Relaxed surfaces of Bi6TeO12 (R-3)

Miller indices refer to the conventional cell with roughly a = 10.4 Å, c = 9.5 Å. A slab's termination, or an adsorbate's site, needn't be the most stable one. Unless it was free, the lattice is the bulk crystal's, which may come from another functional.

A (4-3-11) slab (30 Bi, 60 O and 5 Te atoms), relaxed in r2SCAN+rVV10:
95
Lattice="8.6431 0 0 -0.4269 13.9639 0 0 0 29.7173" pbc="T T F"
O 1.939 8.128 7.5
Bi 0.294 7.133 8.14
Bi 3.001 9.679 8.417
Bi 5.723 12.733 8.841
O 7.939 8.712 9.028
O 7.331 11.321 9.005
O 1.326 10.641 9.27
O 4.4 0.197 9.768
O 4.441 11.398 9.824
O 1.087 6.444 9.902
O 3.463 8.674 10.148
Te 8.296 10.195 10.172
O 6.648 13.925 10.263
Bi 2.256 13.007 10.401
Bi 5.455 1.741 10.765
Bi 8.13 4.74 11.174
O 6.799 9.7 11.258
O 0.068 11.693 11.346
O 0.98 3.212 11.353
Bi 2.185 7.517 11.422
O 1.654 0.559 11.54
O 0.713 9.094 11.463
O 3.639 2.564 11.652
Bi 4.782 10.412 11.734
O 6.332 6.198 12.092
O 3.092 12.298 12.192
Bi 7.473 13.377 12.206
O 6.75 3.518 12.322
O 5.855 0.81 12.608
Te 1.989 2.162 12.567
O 0.442 5.924 12.626
Bi 4.739 4.922 12.742
O 5.855 11.984 12.815
Bi 7.378 7.774 13.08
O 2.813 9.025 13.512
Bi 1.315 10.744 13.499
O 0.403 1.65 13.582
O 2.321 3.696 13.729
O 5.461 8.633 13.816
Bi 4.121 13.458 13.836
O 2.994 1.14 13.897
O 3.638 6.506 13.876
Bi 7.076 2.477 14.219
O 8.234 12.259 14.428
O 5.402 4.309 14.647
Bi 1.152 5.379 14.648
O 0.02 9.519 14.72
Te 3.895 8.144 14.859
O 7.77 6.768 14.997
Bi 6.637 10.909 15.07
O 2.387 11.978 15.071
O 8.198 4.028 15.289
Bi 0.713 13.81 15.498
O 5.222 1.184 15.82
O 4.151 9.782 15.842
Bi 3.668 2.829 15.881
O 2.329 7.655 15.902
O 5.468 12.591 15.988
O 7.813 0.673 16.135
Bi 6.474 5.544 16.218
O 4.976 7.262 16.206
Bi 0.411 8.513 16.637
O 1.934 4.304 16.903
Bi 3.051 11.365 16.975
Te 6.227 0.162 17.15
O 2.361 1.513 17.109
O 7.348 10.363 17.091
O 1.039 12.77 17.395
Bi 0.317 2.91 17.511
O 4.697 3.99 17.525
O 1.458 10.089 17.626
Bi 3.008 5.875 17.983
O 4.15 13.723 18.066
O 6.562 1.765 18.178
O 7.076 7.193 18.254
Bi 5.604 8.77 18.295
O 7.721 4.594 18.371
O 6.809 13.076 18.364
O 0.99 6.587 18.459
Bi -0.341 11.547 18.544
Bi 2.762 0.583 18.953
Bi 5.534 3.28 19.316
O 1.141 2.362 19.454
Te 8.136 6.092 19.545
O 4.327 7.613 19.57
O 6.702 9.843 19.815
O 3.816 2.126 19.949
O 3.348 4.889 19.893
O 6.464 5.647 20.447
O 0.458 4.967 20.712
O -0.149 7.576 20.689
Bi 2.067 3.554 20.876
Bi 4.788 6.608 21.3
Bi 7.495 9.154 21.577
O 5.851 8.159 22.218

A (21-31) slab (24 Bi, 48 O and 4 Te atoms), relaxed in r2SCAN+rVV10:
76
Lattice="6.7651 0 0 3.0333 13.4628 0 0 0 30.5597" pbc="T T F"
Bi 3.524 1.714 7.514
O 1.662 1.613 8.331
O 4.345 0.141 8.51
O 4.237 3.21 8.779
O 6.305 7.111 10.032
Bi 1.056 1.555 10.329
O 3.77 5.376 10.312
O 6.211 3.875 10.463
Bi 7.637 5.502 10.519
Te 4.321 3.579 10.638
Bi 4.284 7.471 10.603
Bi 7.423 9.208 10.564
Bi 7.435 13.195 10.574
O 2.393 3.155 10.895
O 2.391 0.006 10.997
O 4.794 1.752 11.143
O 1.794 7.76 11.529
O 5.602 9.271 11.553
O 8.234 10.704 11.898
O 4.381 3.929 12.537
O 7.293 5.502 12.592
O 4.312 7.075 12.667
O 0.734 1.34 13.05
O 7.963 13.005 13.248
O 3.595 11.565 13.459
Bi 1.925 3.43 13.609
Bi 5.096 13.179 13.602
Bi 1.852 7.27 13.687
Bi 5.12 9.235 13.687
Te 8.497 11.205 13.736
Bi 5.442 1.721 13.762
Bi 5.383 5.503 13.812
O 6.615 10.805 14.126
O 2.267 9.403 14.244
O 6.553 7.655 14.284
O 2.996 1.882 14.643
O 6.81 3.553 14.769
O 2.986 4.978 14.938
O 8.602 11.678 15.622
O 4.777 13.103 15.791
O 5.559 1.312 15.916
O 2.555 7.253 16.316
O 5.034 9.001 16.276
O 4.972 5.851 16.434
Bi 6.205 11.153 16.747
Bi 3.113 1.473 16.798
Te 3.09 5.451 16.824
Bi 6.468 7.422 16.872
Bi 2.971 9.386 16.873
Bi 6.492 3.477 16.958
Bi 9.663 13.227 16.95
O 1.227 5.092 17.101
O 3.624 3.651 17.312
O 1.056 1.853 17.51
O 7.275 9.581 17.893
O 4.295 11.155 17.968
O 7.207 12.727 18.023
O 3.353 5.952 18.662
O 5.986 7.385 19.006
O 3.029 8.897 19.031
O 3.761 1.441 19.417
O 6.164 3.188 19.563
O 6.162 0.038 19.665
Te 7.267 13.077 19.922
Bi 4.153 3.461 19.986
Bi 4.165 7.448 19.996
Bi 7.304 9.185 19.957
Bi 3.95 11.154 20.041
O 5.377 12.782 20.097
Bi 0.733 1.638 20.231
O 7.818 11.28 20.248
O 5.283 9.545 20.528
O 7.351 13.446 21.78
O 4.21 3.052 22.05
O 6.893 1.58 22.229
Bi 5.03 1.48 23.046

A (13-41) slab (30 Bi, 60 O and 5 Te atoms), relaxed in r2SCAN+rVV10:
95
Lattice="8.6431 0 0 -0.4269 13.9639 0 0 0 29.7307" pbc="T T F"
Bi 3.834 12.681 7.507
O 4.942 0.613 7.701
O 5.277 11.701 8.615
O 2.485 12.73 9.053
Bi 1.022 10.503 9.183
O 7.855 11.627 9.308
Bi 5.783 1.558 9.369
O -0.006 8.668 9.495
Bi 1.787 6.937 9.797
O 2.686 8.787 10.021
O 6.427 13.831 10.062
Te 6.245 11.888 10.247
O 5.904 10.039 10.634
O 4.237 1.213 10.671
Bi 7.009 8.141 10.775
O 3.309 5.883 10.888
Bi 2.758 13.344 11.092
O 1.485 11.086 11.163
O 4.587 12.22 11.303
O 0.461 6.712 11.404
Bi 7.825 4.343 11.478
O 5.985 5.556 11.522
O 6.645 2.538 11.654
Bi 3.551 9.662 11.808
O 7.198 12.098 11.923
Bi 8.401 0.729 12.062
O 4.704 7.814 12.273
O 0.67 2.683 12.356
Te 4.35 5.894 12.483
O 7.792 8.957 12.567
O 4.001 4.02 12.793
Bi 5.016 2.119 13.038
Bi 0.221 10.892 12.972
O 1.892 9.157 13.213
O 0.784 13.562 13.342
O 8.182 4.936 13.445
Bi 0.822 7.299 13.521
O 2.782 6.253 13.598
O 7.108 0.66 13.704
O 3.442 13.407 13.694
Bi 5.441 12.307 13.924
Bi 1.573 3.605 14.059
O 5.346 6.042 14.158
O 4.301 10.465 14.194
O 2.658 1.709 14.529
Bi 6.059 8.713 14.481
O 7.087 10.641 14.839
O 5.878 2.94 14.892
Te 1.947 13.772 14.865
Bi 6.906 4.867 15.249
O 1.663 11.871 15.202
O 0.02 3.115 15.537
O 7.618 7.538 15.573
Bi 2.749 9.976 15.672
Bi 7.523 1.273 15.807
O 0.88 0.174 16.036
O 5.856 12.92 16.026
O 1.539 7.328 16.133
Bi 3.499 6.282 16.21
O 4.782 8.645 16.286
O 3.538 0.019 16.389
O 2.43 4.423 16.518
Bi 7.949 11.462 16.693
Bi 4.101 2.689 16.759
O 0.321 9.561 16.937
O 5.172 4.624 17.164
Te -0.028 7.686 17.248
O 3.652 10.897 17.375
O 8.26 5.767 17.457
Bi 4.564 12.851 17.668
O 5.767 1.482 17.807
Bi 0.771 3.918 17.923
O 6.32 11.043 18.077
O 6.98 8.025 18.209
O 3.86 6.868 18.327
Bi 5.14 9.238 18.253
O 8.377 1.361 18.428
Bi 1.563 0.236 18.639
O 2.836 2.495 18.568
O 1.013 7.697 18.843
Bi 5.955 5.439 18.955
O 7.06 3.541 19.097
O 0.085 12.368 19.06
Te 6.72 1.693 19.484
O 1.636 4.793 19.71
O 6.111 13.714 19.669
Bi 2.534 6.643 19.934
O 4.327 4.912 20.236
O 5.11 1.954 20.423
Bi 7.182 12.023 20.362
Bi 3.3 3.077 20.548
O 1.837 0.851 20.678
O 7.688 1.88 21.116
O 8.022 12.968 22.029
Bi 0.488 0.9 22.224

A (31-42) slab (30 Bi, 60 O and 5 Te atoms), relaxed in r2SCAN+rVV10:
95
Lattice="6.7651 0 0 1.7894 19.5555 0 0 0 30.3176" pbc="T T F"
Bi 3.494 0.227 7.572
O 6.122 18.054 8.251
O 3.425 19.526 8.358
O 4.194 1.452 9.101
Bi 6.68 13.228 9.579
Bi 6.148 17.242 10.178
Bi 2.81 19.073 10.306
O 7.526 11.565 10.368
O 4.813 13.013 10.359
O 4.143 17.421 10.655
O 6.187 1.752 10.86
O 6.245 5.001 10.946
Te 4.299 1.451 10.996
O 3.733 3.267 11.033
O 7.308 14.57 11.064
O 6.554 19.105 11.135
O 2.376 0.962 11.183
Bi 0.838 3.373 11.181
Bi 4.252 5.298 11.678
Bi 7.371 6.967 11.787
Bi 4.164 12.721 12.328
Bi 7.526 10.891 12.371
O 1.75 5.383 12.505
O 5.494 11.091 12.79
O 6.818 16.541 12.79
O 4.387 1.439 12.93
O 5.624 6.826 12.89
O 2.483 15.069 12.88
O 2.564 18.387 12.915
Te 7.377 14.718 12.978
O 5.459 14.221 13.143
O 0.462 3.027 13.225
O 7.869 12.832 13.224
Bi 3.903 16.712 13.191
O 1.493 8.26 13.268
O 4.275 4.536 13.636
Bi 7.254 18.646 13.698
Bi 1.922 0.793 13.828
Bi 5.366 2.839 14.461
Bi 1.811 4.564 14.596
O 4.823 18.675 14.572
O 3.647 8.854 14.798
O 1.273 10.341 14.921
O 7.362 14.824 14.902
O 6.788 0.634 14.989
O 3.808 12.105 14.956
Bi 5.214 6.576 15.052
Te 1.789 8.473 15.159
Bi 5.129 10.37 15.266
O 3.556 16.312 15.328
O 2.982 2.121 15.415
O 6.536 4.84 15.361
O 2.306 6.605 15.397
O 6.697 8.092 15.52
Bi 1.767 12.382 15.722
O 7.311 17.826 15.746
Bi 4.978 14.106 15.857
Bi 1.656 16.152 16.49
Bi 4.88 17.855 16.619
O 6.069 12.409 16.681
O 2.085 8.685 17.049
Bi 6.44 0.233 17.127
O 2.475 4.113 17.093
O 3.117 13.918 17.092
O 4.885 2.724 17.175
Te 2.967 2.227 17.34
O 1.095 1.877 17.438
O 4.72 10.12 17.428
O 5.957 15.506 17.387
O 2.804 18.114 17.402
O 3.525 0.405 17.527
O 4.85 5.854 17.528
O 1.829 11.563 17.813
Bi 2.818 6.054 17.946
Bi 6.18 4.225 17.989
Bi 2.972 9.979 18.53
Bi 6.092 11.648 18.64
Bi 2.741 13.573 19.137
O 7.968 15.984 19.135
O 5.58 17.396 19.183
O 3.036 2.375 19.253
O 6.611 13.678 19.284
Te 6.045 15.495 19.322
O 4.099 11.944 19.371
O 4.156 15.193 19.457
O 7.99 19.08 19.663
O 2.818 5.38 19.95
O 5.531 3.933 19.958
Bi 2.558 17.428 20.012
Bi 5.985 19.259 20.139
Bi 3.664 3.717 20.738
O 6.15 15.494 21.216
O 1.944 16.976 21.959
O 6.011 18.447 22.067
Bi 6.85 16.718 22.746
